Relaxed structures from a DFT study of gaseous ScF2; name: scandium difluoride

They can include metastable forms and fragments. An ion may have rearranged or come apart. Learned potentials proposed many of the starting structures.

The neutral form of ScF2 (2 F and 1 Sc atoms, doublet), relaxed in ωB97X-D3(BJ):
3
pbc="F F F"
Sc 0.255 0.499 0.205
F -1.471 0.103 0.707
F 1.216 -0.602 -0.913

The cation of ScF2 (2 F and 1 Sc atoms, charge +1, singlet), relaxed in ωB97X-D3(BJ):
3
pbc="F F F"
Sc 0.233 0.567 0.128
F -1.361 0.058 0.683
F 1.129 -0.625 -0.812

The anion of ScF2 (2 F and 1 Sc atoms, charge -1, singlet), relaxed in ωB97X-D3(BJ):
3
pbc="F F F"
Sc 0.266 0.55 0.212
F -1.486 0.068 0.703
F 1.219 -0.617 -0.915
